Relaxed crystal structures

Ag3SCl (R32), relaxed in r2SCAN:
{"group": "R32", "cell": {"a": 6.688, "c": 8.564}, "sites": [["Ag", "9d", 0.5961, 0, 0], ["S", "3b", 0, 0, 0.5], ["Cl", "3a", 0, 0, 0]]}

CuCdOCl (R3m), relaxed in r2SCAN:
{"group": "R3m", "cell": {"a": 3.648, "c": 19.427}, "sites": [["Cu", "3a", 0, 0, 0], ["O", "3a", 0, 0, 0.0929], ["Cl", "3a", 0, 0, 0.8914], ["Cd", "3a", 0, 0, 0.4615]]}

CdZnNCl (P3m1), relaxed in r2SCAN:
{"group": "P3m1", "cell": {"a": 3.726, "c": 6.603}, "sites": [["Cd", "1a", 0, 0, 0], ["N", "1b", "1/3", "2/3", 0.0651], ["Zn", "1b", "1/3", "2/3", 0.3455], ["Cl", "1a", 0, 0, 0.5421]]}

CdZnNCl (Pmm2), relaxed in r2SCAN:
{"group": "Pmm2", "cell": {"a": 3.516, "b": 3.831, "c": 5.553}, "sites": [["N", "1a", 0, 0, 0], ["Zn", "1c", 0.5, 0, 0.1391], ["Cl", "1d", 0.5, 0.5, 0.4501], ["Cd", "1b", 0, 0.5, 0.8205]]}

Cd2AsCl (P-4m2), relaxed in r2SCAN:
{"group": "P-4m2", "cell": {"a": 4.578, "c": 5.493}, "sites": [["As", "1a", 0, 0, 0], ["Cl", "1c", 0.5, 0.5, 0.5], ["Cd", "2g", 0, 0.5, 0.21]]}

Zn2NCl (P-4m2), relaxed in r2SCAN:
{"group": "P-4m2", "cell": {"a": 3.479, "c": 5.319}, "sites": [["N", "1a", 0, 0, 0], ["Cl", "1c", 0.5, 0.5, 0.5], ["Zn", "2g", 0, 0.5, 0.1569]]}

Ag3SCl (Pm-3m), relaxed in r2SCAN:
{"group": "Pm-3m", "cell": {"a": 4.825}, "sites": [["Ag", "3c", 0, 0.5, 0.5], ["S", "1b", 0.5, 0.5, 0.5], ["Cl", "1a", 0, 0, 0]]}

Cu3SCl (Pm-3m), relaxed in r2SCAN:
{"group": "Pm-3m", "cell": {"a": 4.399}, "sites": [["Cu", "3c", 0, 0.5, 0.5], ["S", "1b", 0.5, 0.5, 0.5], ["Cl", "1a", 0, 0, 0]]}
